Relaxed structures: R-3m RbTbS2(0001) on F-43m GaAs(111)B

4 cells of RbTbS2(0001) on 4 of GaAs(111)B, with [2-1-10] along [10-1]; the film is strained by −1.7% and −1.7% in the plane and +1.1% along its normal. The learned potential PET-MAD placed the film on the substrate, for up to three pairs of terminations. DFT then relaxed up to 6 Å on each side of the interface, with the rest of the substrate held and the rest of the film rigid, and the same atoms of each slab alone.

The interface (28 As, 28 Ga, 12 Rb, 24 S and 12 Tb atoms), relaxed in r2SCAN+rVV10:
104
Lattice="7.9899 0 0 -3.9949 6.9194 0 0 0 60.48" pbc="T T F"
Ga 3.992 2.481 7.712
Ga -2.154 5.673 7.713
Ga 2.153 5.671 7.708
As -0.003 0.291 7.796
As -1.746 3.308 7.794
As 1.741 3.31 7.793
As 0 6.915 7.856
Ga 0.002 0.004 10.277
Ga -1.991 3.454 10.277
Ga 1.993 3.455 10.274
Ga 0.003 6.918 10.352
As 1.993 1.155 11.142
As 6.001 1.155 11.143
As 0.002 4.604 11.141
As 3.996 4.611 11.131
Ga 1.998 1.153 13.578
Ga 5.992 1.153 13.578
Ga 0 4.613 13.578
Ga 3.995 4.613 13.578
As 0 2.307 14.394
As 3.995 2.307 14.394
As -1.998 5.766 14.394
As 1.998 5.766 14.394
Ga 0 2.307 16.84
Ga 3.995 2.307 16.84
Ga -1.998 5.766 16.84
Ga 1.998 5.766 16.84
As 0 0 17.656
As 3.995 0 17.656
As -1.997 3.46 17.656
As 1.997 3.46 17.656
Ga 0 0 20.102
Ga 3.995 0 20.102
Ga -1.997 3.46 20.102
Ga 1.997 3.46 20.102
As 1.998 1.153 20.918
As 5.992 1.153 20.918
As 0 4.613 20.918
As 3.995 4.613 20.918
Ga 1.998 1.153 23.364
Ga 5.992 1.153 23.364
Ga 0 4.613 23.364
Ga 3.995 4.613 23.364
As -2 5.767 24.134
As 0.009 2.313 24.179
As 3.979 2.315 24.188
As 1.995 5.751 24.2
Ga -0.145 2.239 26.634
Ga -2.018 5.764 26.556
Ga 4.136 2.224 26.655
Ga 1.981 5.965 26.672
As 1.998 3.472 27.318
As 0.04 0.004 27.556
As -1.999 3.506 27.561
As -0.081 6.905 27.57
Ga 1.911 3.324 29.7
Rb 5.938 1.117 29.958
Rb -2.075 5.712 30.079
S 1.89 3.378 31.928
S 5.887 3.37 32.299
S -0.075 6.862 32.296
S 3.875 6.853 32.301
Tb 1.899 1.034 33.699
Tb -0.141 4.565 33.697
Tb 3.942 4.567 33.71
Tb 5.893 1.08 33.796
S -0.047 2.263 35.22
S 3.845 2.261 35.224
S 1.897 5.634 35.222
S -2.096 5.693 35.225
Rb 1.896 3.387 37.575
Rb 5.891 3.387 37.575
Rb -0.102 6.847 37.575
Rb 3.893 6.847 37.575
S 1.896 1.08 39.92
S 5.891 1.08 39.92
S -0.101 4.539 39.92
S 3.894 4.539 39.92
Tb -0.102 2.234 41.424
Tb 3.893 2.234 41.424
Tb -2.099 5.694 41.424
Tb 1.895 5.694 41.424
S 1.896 3.388 42.928
S 5.89 3.388 42.928
S -0.102 6.847 42.928
S 3.893 6.847 42.928
Rb 1.896 1.081 45.271
Rb 5.891 1.081 45.271
Rb -0.102 4.54 45.271
Rb 3.893 4.54 45.271
S -0.091 2.225 47.593
S 3.879 2.239 47.594
S -2.113 5.699 47.594
S 1.907 5.684 47.593
Tb 1.88 3.392 49.115
Tb 5.906 3.374 49.082
Tb -0.086 6.834 49.082
Tb 3.878 6.852 49.115
S 1.897 1.078 50.596
S 5.888 1.082 50.576
S -0.105 4.542 50.576
S 3.895 4.537 50.596
Rb 3.912 2.223 52.657
Rb -2.081 5.682 52.657

The strained slab of R-3m RbTbS2(0001) alone (12 Rb, 24 S and 12 Tb atoms), relaxed in r2SCAN+rVV10:
48
Lattice="7.9899 0 0 -3.9949 6.9194 0 0 0 35.84" pbc="T T F"
Rb 3.903 2.268 6.714
Rb -2.09 5.728 6.714
S 1.92 3.413 8.73
S 5.915 3.413 8.715
S -0.077 6.873 8.715
S 3.917 6.873 8.73
Tb 1.904 1.116 10.245
Tb 5.935 1.096 10.217
Tb -0.058 4.555 10.217
Tb 3.902 4.576 10.245
S -0.087 2.266 11.738
S 3.932 2.252 11.736
S -2.061 5.712 11.736
S 1.911 5.726 11.738
Rb 1.922 3.413 14.073
Rb 5.917 3.413 14.073
Rb -0.076 6.872 14.073
Rb 3.919 6.872 14.073
S 1.922 1.105 16.419
S 5.917 1.105 16.419
S -0.075 4.565 16.419
S 3.92 4.565 16.419
Tb -0.076 2.26 17.922
Tb 3.919 2.26 17.922
Tb -2.074 5.72 17.922
Tb 1.921 5.72 17.922
S 1.921 3.413 19.426
S 5.916 3.413 19.426
S -0.076 6.873 19.426
S 3.919 6.873 19.426
Rb 1.922 1.106 21.769
Rb 5.917 1.106 21.769
Rb -0.076 4.566 21.769
Rb 3.919 4.566 21.769
S -0.065 2.25 24.091
S 3.905 2.265 24.092
S -2.087 5.725 24.092
S 1.933 5.71 24.091
Tb 1.906 3.418 25.613
Tb 5.932 3.4 25.581
Tb -0.06 6.859 25.581
Tb 3.904 6.877 25.613
S 1.923 1.103 27.094
S 5.914 1.108 27.075
S -0.079 4.568 27.075
S 3.921 4.563 27.094
Rb 3.938 2.248 29.155
Rb -2.055 5.708 29.155

The interface (28 As, 28 Ga, 12 Rb, 24 S and 12 Tb atoms), relaxed in r2SCAN+rVV10:
104
Lattice="7.9899 0 0 -3.9949 6.9194 0 0 0 61.44" pbc="T T F"
As -2.003 5.761 6.784
Ga -2.003 3.704 8.343
Ga -3.782 6.794 8.351
Ga -0.223 6.79 8.353
As 5.984 1.148 8.871
Ga 1.994 3.463 9.226
As 1.994 1.129 9.491
As -0.03 4.619 9.491
As 4.017 4.624 9.494
Ga 5.992 1.155 11.588
Ga 1.997 1.166 11.912
Ga 0.011 4.606 11.912
Ga 3.985 4.607 11.916
As 0 2.307 12.647
As 3.995 2.307 12.647
As -1.998 5.766 12.647
As 1.998 5.766 12.647
Ga 0 2.307 15.093
Ga 3.995 2.307 15.093
Ga -1.998 5.766 15.093
Ga 1.998 5.766 15.093
As 0 0 15.909
As 3.995 0 15.909
As -1.997 3.46 15.909
As 1.997 3.46 15.909
Ga 0 0 18.355
Ga 3.995 0 18.355
Ga -1.997 3.46 18.355
Ga 1.997 3.46 18.355
As 1.998 1.153 19.17
As 5.992 1.153 19.17
As 0 4.613 19.17
As 3.995 4.613 19.17
Ga 1.998 1.153 21.617
Ga 5.992 1.153 21.617
Ga 0 4.613 21.617
Ga 3.995 4.613 21.617
As 0 2.307 22.432
As 3.995 2.307 22.432
As -1.998 5.766 22.432
As 1.998 5.766 22.432
Ga -0.008 2.289 24.883
Ga 3.988 2.314 24.889
Ga -2.018 5.781 24.884
Ga 2.008 5.783 24.882
As 7.985 0.002 25.689
As -1.985 3.475 25.704
As 1.968 3.478 25.697
As -0.005 6.907 25.71
Ga 3.986 0.467 28.106
Ga 2.418 3.23 28.079
Ga 5.565 3.237 28.093
Ga 3.989 6.904 28.123
As 1.925 1.135 29.17
As 6.052 1.121 29.177
As 3.975 4.678 29.21
Rb -0.005 2.235 32.092
Rb 3.99 2.241 32.067
S 1.991 1.089 34.3
S 5.987 1.09 34.3
S -0.01 4.524 34.315
S 3.985 4.524 34.32
Tb 1.989 3.397 35.796
Tb 5.983 3.397 35.796
Tb -0.007 6.83 35.756
Tb 3.987 6.829 35.758
S -0.01 2.219 37.32
S 3.984 2.218 37.32
S -2.006 5.706 37.316
S 1.987 5.706 37.316
Rb 1.987 1.081 39.647
Rb 5.982 1.081 39.647
Rb -0.011 4.54 39.647
Rb 3.984 4.54 39.647
S 1.986 3.386 41.992
S 5.981 3.386 41.992
S -0.011 6.846 41.992
S 3.984 6.846 41.992
Tb -0.01 2.234 43.496
Tb 3.985 2.234 43.496
Tb -2.008 5.694 43.496
Tb 1.987 5.694 43.496
S 1.987 1.081 45
S 5.982 1.081 45
S -0.01 4.541 45
S 3.985 4.541 45
Rb 1.987 3.387 47.342
Rb 5.982 3.387 47.342
Rb -0.011 6.847 47.342
Rb 3.984 6.847 47.342
S -0.013 2.249 49.665
S 3.982 2.249 49.665
S -2.01 5.68 49.665
S 1.984 5.68 49.665
Tb 1.983 1.061 51.154
Tb 5.978 1.061 51.154
Tb -0.014 4.556 51.187
Tb 3.981 4.556 51.187
S -0.011 6.85 52.648
S 3.984 6.85 52.648
S 1.985 3.385 52.667
S 5.98 3.385 52.667
Rb -0.011 2.212 54.728
Rb 3.984 2.212 54.728
